Relaxed structures from a DFT study of a Ga vacancy near the interface of Al2O3 on GaN(0001)

They can include metastable forms and reference structures, such as a clean host or a free molecule. Learned potentials proposed many of the starting structures, and made any amorphous part.

A periodic cell (Al52Ga74H4N75O79, charge +3), relaxed in r2SCAN:
284
Lattice="11.4785 0 0 -0.4415 11.47 0 -0.3313 -0.3754 23.6772" pbc="T T T"
N 7.848 5.501 0.037
N 0.785 10.093 0.046
N 8.726 2.466 0.1
N 2.518 4.011 0.066
N 10.941 4.794 0.103
N 6.951 8.554 0.147
N 6.526 0.175 0.221
N 0.325 1.692 0.193
N 4.742 6.265 0.159
N 1.679 7.058 0.23
N 3.898 9.366 0.182
N 10.03 7.832 0.283
N 9.143 10.894 0.292
Ga 5.153 1.492 0.643
Ga 7.341 3.745 0.65
Ga 2.156 2.206 0.657
Ga 10.457 3.026 0.73
Ga 4.303 4.471 0.727
Ga 2.545 10.63 0.705
Ga 8.281 0.746 0.816
Ga 1.211 5.242 0.768
Ga 9.563 6.003 0.777
Ga 6.544 6.749 0.751
Ga 3.474 7.569 0.784
Ga 0.331 8.341 0.785
Ga 5.664 9.83 0.798
Ga 10.953 11.341 0.77
Ga 8.67 9.076 0.855
N 5.178 1.447 2.66
N 2.111 2.214 2.654
N 10.485 2.987 2.703
N 7.388 3.732 2.671
N 4.3 4.491 2.708
N 1.218 5.26 2.727
N 9.602 6.014 2.741
N 6.521 6.785 2.725
N 3.429 7.557 2.738
N 0.344 8.306 2.734
N 2.545 10.624 2.71
N 8.262 0.706 2.762
N 8.709 9.08 2.792
N 5.648 9.858 2.754
N 10.938 11.382 2.767
Ga 6.489 0.189 3.342
Ga 3.43 0.957 3.281
Ga 0.352 1.746 3.269
Ga 8.714 2.496 3.342
Ga 5.636 3.223 3.309
Ga 2.545 3.992 3.334
Ga 7.834 5.5 3.338
Ga 4.758 6.269 3.331
Ga 3.881 9.336 3.311
Ga 0.796 10.068 3.28
Ga 9.118 10.874 3.304
Ga 10.933 4.762 3.363
Ga 1.669 7.032 3.363
Ga 10.049 7.793 3.357
Ga 6.944 8.557 3.379
N 6.506 0.179 5.313
N 3.411 0.942 5.305
N 0.348 1.716 5.299
N 8.739 2.467 5.319
N 5.639 3.218 5.29
N 2.533 3.981 5.314
N 10.938 4.748 5.335
N 7.846 5.515 5.303
N 4.753 6.287 5.3
N 1.66 7.038 5.317
N 10.057 7.808 5.316
N 6.955 8.586 5.339
N 3.863 9.342 5.318
N 0.772 10.077 5.295
N 9.147 10.873 5.323
Ga 11.371 -0.086 5.499
Ga 2.534 10.617 5.692
Ga 8.269 0.696 5.931
Ga 5.188 1.452 5.924
Ga 2.101 2.217 5.947
Ga 7.404 3.743 5.934
Ga 4.313 4.499 5.901
Ga 6.525 6.784 5.926
Ga 3.419 7.54 5.93
Ga 8.738 9.065 5.935
Ga 5.636 9.866 5.937
Ga 10.491 2.979 5.955
Ga 1.218 5.265 5.976
Ga 9.604 6.027 5.953
Ga 0.332 8.288 5.996
N 8.279 0.676 7.898
N 5.146 1.435 7.886
N 2.088 2.191 7.928
N 10.517 2.936 7.932
N 7.428 3.73 7.893
N 4.321 4.501 7.854
N 9.604 6.041 7.908
N 6.54 6.801 7.878
N 3.423 7.555 7.885
N 0.356 8.281 7.899
N 8.766 9.086 7.893
N 5.606 9.883 7.896
N 1.218 5.257 7.955
N 2.248 10.486 8.07
N 1.127 10.329 8.413
Ga 5.656 3.253 8.506
Ga 4.78 6.279 8.493
Ga 6.963 8.572 8.514
Ga 6.468 0.199 8.573
Ga 8.731 2.458 8.569
Ga 2.593 4.048 8.559
Ga 10.899 4.806 8.592
Ga 7.855 5.532 8.565
Ga 1.657 7.089 8.592
Ga 10.123 7.82 8.601
Ga 3.959 9.221 8.613
Ga 3.458 1.12 8.704
Ga 8.885 10.782 8.68
Ga 0.423 1.997 8.797
N 5.644 3.256 10.417
N 4.794 6.326 10.406
N 7.012 8.678 10.432
N 6.511 0.25 10.502
N 8.749 2.449 10.492
N 2.613 3.97 10.51
N 7.827 5.539 10.517
N 10.092 7.754 10.539
N 3.874 9.377 10.49
N 9.25 10.893 10.505
N 3.42 0.928 10.575
N 10.883 4.743 10.552
N 1.711 7.022 10.557
N 0.366 1.659 10.657
N 0.855 10.008 10.655
Ga 1.231 5.223 11.028
Ga 7.399 3.736 11.065
Ga 4.397 4.563 11.089
Ga 6.524 6.869 11.09
Ga 3.488 7.571 11.116
Ga 8.803 9.083 11.12
Ga 5.665 9.923 11.093
Ga 8.292 0.686 11.213
Ga 5.194 1.531 11.201
Ga 10.457 2.956 11.209
Ga 2.17 2.232 11.299
Ga 9.545 6.033 11.301
Ga 0.367 8.249 11.265
Ga 2.545 10.594 11.256
Ga -0.45 11.24 11.286
H 8.355 0.518 12.729
O 1.097 5.045 12.844
O 6.609 7.417 12.828
O 4.803 1.963 12.929
O 7.318 3.362 12.867
O 4.79 4.795 12.911
O 3.899 7.515 12.894
O 9.086 8.982 12.927
O 5.344 10.007 12.882
O 1.828 2.477 13.09
O 10.382 3.021 13.1
O 9.04 6.137 13.135
O -0.249 10.751 13.098
O 2.579 10.868 13.112
O 0.228 7.862 13.167
Al 8.16 7.688 13.695
Al 5.599 3.322 13.765
Al 0.483 3.635 13.84
Al 5.315 8.389 13.832
Al 8.7 2.919 13.926
Al 4.036 6.072 13.935
Al 0.842 6.399 13.96
Al 4.179 10.898 13.962
Al 10.586 9.222 14.095
Al 1.138 11.174 14.337
Al 2.811 2.432 14.601
O 8.644 1.326 14.733
O -0.286 5.232 14.828
O 2.438 6.206 14.762
Al 9.342 5.746 14.935
O 6.972 8.638 14.858
O 5.525 0.502 15.009
O 4.118 3.623 14.994
O 4.267 9.429 14.981
O 5.101 6.87 15.057
O 9.645 7.636 15.097
O 0.409 0.81 15.193
O 3.028 0.764 15.238
O 6.672 2.993 15.216
O 8.985 4.029 15.207
O 0.706 9.643 15.228
O 9.44 10.259 15.221
Al 10.136 0.517 15.382
O 1.339 3.179 15.394
Al 7.022 1.181 15.602
O 7.535 5.959 15.644
Al 7.959 9.66 15.959
Al 6.509 7.332 16.144
Al 7.458 4.242 16.302
Al 4.496 0.859 16.511
Al 2.422 6.517 16.512
Al -0.152 5.085 16.644
O 7.248 11.115 16.567
Al 0.599 1.998 16.666
Al 4.335 3.99 16.734
Al 4.074 9.176 16.674
O 10.3 1.475 16.847
O 2.589 8.24 16.842
O 0.735 6.542 16.859
Al 0.972 9.107 16.89
O 9.732 5.838 16.961
Al 9.619 7.622 17.034
O 7.967 8.283 17.088
O 6.139 1.465 17.207
O 3.795 2.39 17.265
O 5.914 4.551 17.36
O 3.212 5.231 17.419
O 5.324 8.064 17.355
O 10.759 8.921 17.431
O -0.01 3.583 17.531
O 3.974 10.773 17.464
O 8.488 3.841 17.785
Al 9.528 2.473 18.049
Al 7.127 0.389 18.091
O 1.506 1.421 18.136
O 1.548 9.869 18.473
Al 9.049 5.377 18.707
O 8.473 1.202 18.78
Al 3.265 2.329 18.951
O 9.691 7.232 19.003
Al 5.062 7.688 19.069
Al 10.264 9.329 19.109
Al 1.521 -0.01 19.209
Al 5.877 4.651 19.192
O 5.894 10.809 19.258
O -0.639 11.042 19.302
Al 0.295 3.478 19.397
O 2.122 3.692 19.369
Al 2.91 5.338 19.375
O 4.634 6.023 19.431
O 1.652 6.659 19.445
O 3.737 8.825 19.436
O 8.675 10.136 19.374
Al 4.083 10.667 19.363
O 10.546 2.21 19.511
O 10.684 4.968 19.486
O 3.383 0.616 19.607
Al 1.93 8.461 19.648
Al 9.851 0.514 19.687
O 4.791 3.28 19.655
O 7.516 5.226 19.705
Al -0.206 6.684 19.823
O 6.49 8.107 19.941
Al 7.101 9.703 19.87
O 0.098 8.526 20.084
O 1.566 -0.27 21.143
O 6.71 2.076 21.345
O 0.52 3.617 21.319
O 3.021 5.158 21.304
O 3.971 10.634 21.331
O 9.319 0.64 21.424
Al 5.223 2.942 21.52
O 5.791 4.768 21.531
O 2.024 8.656 21.476
O 3.4 2.296 21.559
O 8.94 3.864 21.576
Al 7.585 5.137 21.63
O 10.784 6.338 21.567
O 7.226 9.767 21.646
Al 3.158 0.468 21.652
O 8.008 6.923 21.728
O 4.821 7.648 21.748
Al 0.46 9.598 21.748
Al 2.224 3.652 21.839
O 10.018 9.274 21.761
Al 8.331 2.139 21.876
Al 10.59 4.532 21.879
Al 6.62 8.073 21.872
Al 4.468 5.901 21.962
Al 3.655 9.008 21.99
Al 9.614 7.534 22.128
Al 8.752 10.485 22.136
H -0.032 1.289 22.848
H 6.226 -0.23 22.875
H 1.35 6.703 22.886
N 3.085 0.517 23.649
N 5.252 2.869 23.653

A periodic cell (Al52Ga74H4N75O79, charge +4, net moment 1 μB), relaxed in r2SCAN:
284
Lattice="11.4785 0 0 -0.4415 11.47 0 -0.3313 -0.3754 23.6772" pbc="T T T"
N 7.85 5.497 0.047
N 8.733 2.462 0.112
N 2.527 4.009 0.058
N 10.943 4.788 0.105
N 0.793 10.088 0.055
N 6.534 0.174 0.23
N 0.334 1.698 0.175
N 4.749 6.264 0.168
N 6.955 8.554 0.157
N 3.906 9.365 0.178
N 1.681 7.064 0.26
N 10.035 7.833 0.318
N 9.143 10.896 0.284
Ga 5.16 1.49 0.645
Ga 2.16 2.204 0.656
Ga 10.466 3.017 0.736
Ga 7.346 3.738 0.655
Ga 4.309 4.468 0.725
Ga 2.557 10.635 0.695
Ga 10.953 11.353 0.747
Ga 8.29 0.741 0.83
Ga 1.217 5.231 0.753
Ga 9.565 5.99 0.772
Ga 6.552 6.75 0.756
Ga 3.489 7.575 0.78
Ga 0.335 8.352 0.807
Ga 5.667 9.833 0.802
Ga 8.667 9.094 0.859
N 5.19 1.446 2.663
N 2.113 2.209 2.658
N 10.497 2.977 2.711
N 7.394 3.726 2.679
N 4.307 4.494 2.71
N 1.221 5.25 2.721
N 9.602 5.997 2.745
N 6.531 6.79 2.737
N 3.448 7.566 2.743
N 2.561 10.636 2.691
N 10.938 11.398 2.72
N 8.281 0.695 2.777
N 0.347 8.321 2.802
N 8.706 9.099 2.805
N 5.646 9.862 2.763
Ga 0.804 10.149 3.246
Ga 6.505 0.192 3.35
Ga 3.441 0.96 3.289
Ga 0.356 1.725 3.301
Ga 8.724 2.487 3.348
Ga 5.64 3.219 3.31
Ga 2.555 3.98 3.326
Ga 7.828 5.489 3.338
Ga 4.77 6.268 3.33
Ga 1.705 7.006 3.3
Ga 10.005 7.782 3.294
Ga 3.876 9.357 3.32
Ga 9.162 10.89 3.344
Ga 10.938 4.745 3.357
Ga 6.939 8.569 3.385
N 6.523 0.181 5.322
N 3.42 0.949 5.3
N 0.361 1.701 5.312
N 8.747 2.46 5.324
N 5.638 3.223 5.293
N 2.54 4 5.306
N 10.943 4.74 5.338
N 7.844 5.511 5.312
N 4.755 6.301 5.308
N 1.675 7.027 5.319
N 10.036 7.791 5.325
N 3.851 9.359 5.328
N 0.789 10.123 5.251
N 6.956 8.595 5.353
N 9.193 10.867 5.35
Ga 0.337 8.316 5.482
Ga -0.081 -0.077 5.78
Ga 2.539 10.644 5.79
Ga 8.292 0.682 5.95
Ga 5.196 1.451 5.934
Ga 7.405 3.724 5.93
Ga 4.32 4.506 5.904
Ga 9.602 5.993 5.938
Ga 6.53 6.792 5.927
Ga 3.435 7.563 5.918
Ga 8.73 9.081 5.941
Ga 5.627 9.88 5.945
Ga 2.116 2.232 5.951
Ga 10.502 2.957 5.967
Ga 1.215 5.248 5.959
N 8.364 0.609 7.912
N 5.152 1.417 7.89
N 2.122 2.279 7.914
N 10.549 2.9 7.939
N 7.422 3.694 7.889
N 4.326 4.536 7.86
N 1.19 5.284 7.948
N 9.607 5.979 7.905
N 6.554 6.822 7.885
N 3.384 7.599 7.884
N 8.777 9.068 7.907
N 5.531 9.893 7.902
N 2.152 10.702 7.984
N -0.12 11.247 8.02
N 0.858 10.351 8.091
Ga 5.631 3.221 8.497
Ga 4.807 6.3 8.496
Ga 6.901 8.633 8.52
Ga 6.519 0.196 8.56
Ga 3.39 1.022 8.616
Ga 8.756 2.414 8.551
Ga 2.61 4.005 8.562
Ga 10.899 4.711 8.613
Ga 7.8 5.468 8.564
Ga 3.761 9.364 8.569
Ga 9.248 10.808 8.602
Ga 0.443 1.726 8.664
Ga 1.881 6.852 8.716
Ga 9.73 7.659 8.728
N 5.63 3.258 10.409
N 4.779 6.341 10.405
N 6.995 8.679 10.436
N 6.496 0.254 10.491
N 3.395 0.92 10.539
N 8.747 2.44 10.476
N 2.608 3.986 10.509
N 7.815 5.527 10.515
N 3.826 9.398 10.474
N 9.251 10.883 10.508
N 0.362 1.64 10.623
N 10.874 4.732 10.565
N 1.696 7.021 10.587
N 10.062 7.735 10.565
N 0.798 9.985 10.946
Ga 7.389 3.703 11.057
Ga 4.395 4.563 11.088
Ga 1.213 5.179 11.068
Ga 6.52 6.869 11.094
Ga 3.514 7.61 11.136
Ga 5.635 9.937 11.068
Ga 8.28 0.671 11.183
Ga 5.161 1.529 11.173
Ga 10.467 2.917 11.179
Ga 8.761 9.132 11.151
Ga -0.09 -0.151 11.338
Ga 2.145 2.22 11.253
Ga 9.523 5.968 11.344
Ga 2.567 10.63 11.3
Ga 0.321 8.184 11.361
H 8.364 0.517 12.705
O 6.627 7.405 12.832
O 4.785 1.956 12.916
O 7.32 3.343 12.859
O 4.813 4.792 12.902
O 1.096 5.031 12.869
O 3.914 7.517 12.903
O 9.115 8.953 12.934
O 5.346 9.996 12.867
O 1.83 2.457 13.056
O 10.386 3 13.084
O -0.208 10.719 13.105
O 2.6 10.855 13.145
O 9.053 6.116 13.155
O 0.225 7.807 13.207
Al 8.173 7.669 13.713
Al 5.606 3.303 13.757
Al 0.489 3.595 13.837
Al 5.339 8.389 13.84
Al 8.707 2.906 13.918
Al 4.071 6.061 13.932
Al 0.86 6.361 14.023
Al 4.209 10.894 13.969
Al 10.589 9.184 14.156
Al 1.172 11.149 14.392
Al 2.838 2.407 14.554
O 8.651 1.317 14.734
O 2.48 6.176 14.756
O -0.274 5.195 14.853
O 6.99 8.633 14.857
O 5.535 0.512 15.009
O 4.129 3.607 14.983
Al 9.36 5.728 14.967
O 4.308 9.432 14.99
O 5.122 6.866 15.06
O 9.651 7.633 15.108
O 0.418 0.778 15.203
O 3.037 0.751 15.246
O 6.674 2.987 15.211
O 8.976 4.019 15.2
O 0.708 9.596 15.237
O 9.45 10.264 15.225
Al 10.143 0.527 15.404
O 1.37 3.142 15.363
Al 7.033 1.183 15.604
O 7.556 5.964 15.662
Al 7.967 9.66 15.961
Al 6.521 7.332 16.157
Al 7.453 4.237 16.297
Al 4.506 0.863 16.519
Al 2.478 6.532 16.494
O 7.256 11.113 16.568
Al 0.633 2.023 16.669
Al 4.327 3.979 16.726
Al -0.101 5.138 16.665
O 0.755 6.659 16.735
Al 4.108 9.19 16.685
O 10.32 1.549 16.825
O 2.646 8.238 16.842
Al 0.97 8.992 16.889
O 9.766 5.837 16.969
Al 9.604 7.617 17.066
O 7.965 8.288 17.096
O 6.153 1.468 17.21
O 3.803 2.386 17.275
O 5.908 4.548 17.35
O 3.192 5.218 17.414
O 5.343 8.063 17.365
O 10.744 8.915 17.439
O 0.109 3.645 17.535
O 3.994 10.779 17.475
O 8.49 3.849 17.782
Al 7.124 0.375 18.092
O 1.519 1.42 18.139
Al 9.495 2.462 18.055
O 1.54 9.829 18.462
Al 9.053 5.368 18.721
O 8.479 1.179 18.775
Al 3.283 2.321 18.966
O 9.682 7.21 19.009
Al 5.07 7.682 19.078
Al 10.283 9.35 19.112
Al 1.541 -0.028 19.19
Al 5.879 4.643 19.184
O 5.907 10.793 19.263
O -0.627 11.056 19.293
Al 0.311 3.479 19.393
O 2.145 3.682 19.408
Al 2.909 5.338 19.38
O 4.633 6.014 19.421
O 1.632 6.651 19.413
O 3.743 8.817 19.448
O 8.693 10.133 19.396
Al 4.097 10.658 19.378
O 10.544 2.224 19.487
O 10.684 4.962 19.506
O 3.389 0.601 19.606
Al 9.866 0.52 19.694
O 4.811 3.267 19.659
O 7.514 5.218 19.71
Al 1.932 8.451 19.652
Al -0.221 6.683 19.848
O 6.502 8.093 19.947
Al 7.115 9.688 19.873
O 0.093 8.52 20.094
O 1.578 -0.292 21.14
O 0.52 3.605 21.322
O 3.018 5.174 21.309
O 3.979 10.627 21.335
O 9.332 0.644 21.427
O 6.718 2.063 21.354
Al 5.233 2.934 21.523
O 5.791 4.763 21.542
O 2.027 8.632 21.48
O 3.412 2.289 21.555
O 8.939 3.859 21.583
Al 7.585 5.132 21.633
O 10.787 6.337 21.589
O 7.23 9.761 21.649
Al 3.163 0.462 21.651
O 8.017 6.917 21.745
Al 2.232 3.648 21.819
O 4.831 7.64 21.75
O 10.026 9.268 21.78
Al 0.468 9.586 21.755
Al 8.336 2.135 21.89
Al 10.591 4.523 21.876
Al 6.627 8.068 21.878
Al 4.472 5.897 21.971
Al 3.662 8.999 21.983
Al 8.755 10.484 22.129
Al 9.618 7.534 22.154
H -0.022 1.313 22.83
H 6.239 -0.23 22.885
H 1.343 6.724 22.915
N 3.092 0.519 23.645
N 5.258 2.866 23.659

A periodic cell (Al52Ga74H4N75O79, charge +4, net moment 1 μB), relaxed in r2SCAN:
284
Lattice="11.4785 0 0 -0.4415 11.47 0 -0.3313 -0.3754 23.6772" pbc="T T T"
N 7.849 5.502 0.036
N 8.727 2.468 0.098
N 2.52 4.015 0.056
N 10.94 4.795 0.102
N 6.955 8.552 0.144
N 0.788 10.094 0.053
N 6.53 0.176 0.21
N 0.324 1.695 0.185
N 4.745 6.263 0.154
N 1.68 7.057 0.221
N 3.899 9.367 0.187
N 10.03 7.832 0.281
N 9.143 10.895 0.292
Ga 5.161 1.494 0.627
Ga 2.153 2.213 0.639
Ga 7.343 3.747 0.644
Ga 10.456 3.028 0.724
Ga 4.304 4.471 0.718
Ga 6.546 6.749 0.746
Ga 2.547 10.631 0.701
Ga 8.282 0.748 0.811
Ga 1.212 5.241 0.76
Ga 9.563 6.004 0.772
Ga 3.474 7.562 0.77
Ga 0.331 8.335 0.774
Ga 5.673 9.832 0.784
Ga 10.951 11.346 0.76
Ga 8.672 9.077 0.85
N 5.19 1.453 2.646
N 2.107 2.225 2.639
N 10.485 2.99 2.699
N 7.391 3.736 2.668
N 4.301 4.489 2.703
N 1.217 5.262 2.722
N 9.603 6.016 2.739
N 6.523 6.787 2.724
N 3.43 7.547 2.727
N 0.343 8.298 2.725
N 5.661 9.86 2.743
N 2.55 10.626 2.738
N 8.263 0.709 2.759
N 8.714 9.081 2.79
N 10.934 11.388 2.763
Ga 3.438 0.988 3.241
Ga 0.775 10.062 3.248
Ga 6.493 0.191 3.333
Ga 0.353 1.754 3.258
Ga 8.715 2.499 3.335
Ga 5.641 3.228 3.3
Ga 2.545 3.998 3.326
Ga 7.835 5.502 3.332
Ga 4.762 6.265 3.323
Ga 3.906 9.315 3.272
Ga 9.114 10.876 3.296
Ga 10.933 4.765 3.356
Ga 1.67 7.03 3.355
Ga 10.048 7.791 3.351
Ga 6.951 8.556 3.373
N 6.506 0.181 5.31
N 3.419 0.967 5.28
N 0.349 1.722 5.293
N 8.739 2.469 5.317
N 5.641 3.223 5.286
N 2.532 3.985 5.311
N 10.938 4.752 5.333
N 7.848 5.518 5.301
N 4.754 6.289 5.296
N 1.661 7.041 5.314
N 10.06 7.811 5.314
N 6.96 8.588 5.337
N 3.882 9.33 5.297
N 0.772 10.076 5.279
N 9.149 10.875 5.321
Ga 11.373 -0.079 5.471
Ga 2.558 10.627 5.454
Ga 8.271 0.699 5.923
Ga 5.192 1.458 5.913
Ga 2.099 2.223 5.937
Ga 10.49 2.982 5.947
Ga 7.406 3.747 5.926
Ga 4.314 4.501 5.891
Ga 9.604 6.03 5.947
Ga 6.526 6.786 5.919
Ga 3.419 7.539 5.92
Ga 8.742 9.068 5.929
Ga 5.643 9.868 5.927
Ga 1.216 5.268 5.969
Ga 0.334 8.288 5.986
N 4.317 4.5 7.85
N 8.272 0.679 7.896
N 5.145 1.44 7.881
N 2.082 2.199 7.926
N 10.511 2.943 7.929
N 7.427 3.735 7.888
N 9.602 6.046 7.907
N 6.538 6.802 7.876
N 3.418 7.55 7.882
N 0.352 8.287 7.901
N 8.77 9.089 7.894
N 5.611 9.884 7.893
N 1.211 5.266 7.955
N 2.174 10.489 8.175
N 1.048 10.345 8.254
Ga 5.66 3.261 8.499
Ga 4.782 6.27 8.488
Ga 6.973 8.568 8.509
Ga 6.463 0.204 8.57
Ga 8.726 2.461 8.564
Ga 2.587 4.061 8.555
Ga 10.893 4.81 8.59
Ga 7.853 5.532 8.561
Ga 1.652 7.088 8.596
Ga 10.117 7.817 8.603
Ga 4.008 9.175 8.622
Ga 3.469 1.179 8.717
Ga 8.872 10.786 8.677
Ga 0.415 2.012 8.792
N 5.634 3.253 10.411
N 4.784 6.328 10.403
N 7.007 8.677 10.429
N 6.496 0.25 10.5
N 8.741 2.449 10.487
N 2.607 3.969 10.508
N 7.816 5.535 10.515
N 10.08 7.745 10.546
N 3.858 9.378 10.489
N 9.231 10.891 10.508
N 3.406 0.922 10.579
N 10.876 4.745 10.552
N 1.697 7.026 10.569
N 0.356 1.664 10.655
Ga 1.225 5.215 11.039
N 0.808 9.992 10.955
Ga 7.388 3.734 11.064
Ga 4.393 4.561 11.089
Ga 6.517 6.866 11.091
Ga 3.48 7.563 11.128
Ga 8.794 9.078 11.132
Ga 5.667 9.922 11.095
Ga 8.269 0.696 11.216
Ga 5.191 1.535 11.207
Ga 10.44 2.969 11.211
Ga -0.09 -0.16 11.32
Ga 2.163 2.237 11.307
Ga 9.526 6.02 11.308
Ga 0.325 8.166 11.349
Ga 2.585 10.606 11.31
H 8.353 0.512 12.729
O 6.617 7.418 12.825
O 4.79 1.965 12.929
O 7.311 3.35 12.861
O 4.797 4.792 12.906
O 1.091 5.032 12.853
O 3.905 7.515 12.898
O 9.104 8.975 12.934
O 5.35 10.002 12.881
O 1.823 2.461 13.092
O 10.373 3.009 13.099
O 9.044 6.132 13.143
O -0.218 10.744 13.092
O 2.604 10.868 13.146
O 0.225 7.828 13.219
Al 8.165 7.683 13.703
Al 5.597 3.318 13.77
Al 0.474 3.619 13.849
Al 5.328 8.381 13.841
Al 8.688 2.916 13.933
Al 4.051 6.066 13.936
Al 0.852 6.366 14.003
Al 4.207 10.888 13.98
Al 10.583 9.186 14.147
Al 1.162 11.176 14.382
Al 2.816 2.429 14.603
O 8.639 1.32 14.733
O -0.286 5.204 14.84
O 2.46 6.183 14.764
Al 9.346 5.739 14.95
O 6.981 8.636 14.858
O 5.522 0.515 15.016
O 4.122 3.62 14.995
O 4.293 9.425 14.992
O 5.114 6.866 15.056
O 9.65 7.639 15.105
O 0.397 0.802 15.187
O 6.676 2.993 15.214
O 8.979 4.026 15.208
O 0.703 9.633 15.236
O 9.442 10.263 15.222
O 3.018 0.763 15.258
Al 10.127 0.523 15.4
O 1.345 3.166 15.39
Al 7.023 1.184 15.611
O 7.543 5.962 15.649
Al 7.96 9.661 15.964
Al 6.515 7.332 16.153
Al 7.454 4.244 16.306
Al 4.496 0.864 16.526
Al 2.442 6.523 16.508
O 7.251 11.118 16.57
Al 0.606 2.009 16.673
Al 4.332 3.99 16.738
Al -0.137 5.104 16.658
Al 4.087 9.18 16.687
O 10.303 1.504 16.844
O 0.738 6.591 16.792
O 2.609 8.241 16.838
Al 0.971 9.065 16.895
O 9.742 5.839 16.963
Al 9.612 7.621 17.055
O 7.964 8.285 17.092
O 6.143 1.469 17.214
O 3.796 2.392 17.271
O 5.911 4.554 17.359
O 3.202 5.227 17.421
O 5.33 8.06 17.36
O 10.752 8.923 17.433
O 0.032 3.606 17.536
O 3.981 10.776 17.471
O 8.488 3.846 17.786
Al 7.125 0.387 18.098
O 1.51 1.418 18.134
Al 9.513 2.472 18.058
O 1.544 9.855 18.469
Al 9.049 5.375 18.714
O 8.474 1.197 18.784
Al 3.272 2.328 18.961
O 9.687 7.227 19.004
Al 5.064 7.686 19.075
Al 10.271 9.341 19.112
Al 1.528 -0.016 19.202
Al 5.877 4.65 19.194
O 5.898 10.803 19.262
O -0.635 11.049 19.3
Al 0.299 3.48 19.399
O 2.129 3.688 19.387
Al 2.907 5.34 19.377
O 4.631 6.021 19.431
O 1.642 6.658 19.425
O 3.738 8.824 19.438
O 8.681 10.137 19.378
Al 4.088 10.664 19.372
O 10.544 2.216 19.505
O 10.684 4.969 19.487
O 3.384 0.611 19.607
Al 9.857 0.516 19.691
O 4.796 3.276 19.655
O 7.515 5.226 19.705
Al 1.93 8.459 19.65
Al -0.212 6.686 19.831
O 6.494 8.104 19.942
Al 7.107 9.699 19.871
O 0.096 8.525 20.087
O 1.569 -0.276 21.142
O 6.712 2.069 21.344
O 0.516 3.615 21.319
O 3.016 5.168 21.302
O 3.972 10.632 21.335
O 9.325 0.642 21.427
Al 5.227 2.939 21.518
O 5.791 4.766 21.527
O 2.024 8.648 21.478
Al 3.158 0.467 21.649
O 3.402 2.293 21.557
O 8.939 3.864 21.575
Al 7.585 5.137 21.628
O 10.785 6.339 21.57
O 7.23 9.765 21.646
O 8.01 6.922 21.727
O 4.823 7.649 21.748
Al 0.462 9.597 21.749
Al 2.225 3.654 21.824
O 10.023 9.276 21.766
Al 8.332 2.139 21.875
Al 10.588 4.531 21.879
Al 6.623 8.072 21.87
Al 4.47 5.901 21.957
Al 3.656 9.006 21.99
Al 9.613 7.536 22.126
Al 8.753 10.486 22.134
H -0.039 1.292 22.84
H 6.234 -0.228 22.865
H 1.35 6.699 22.876
N 5.254 2.871 23.647
N 3.086 0.517 23.651
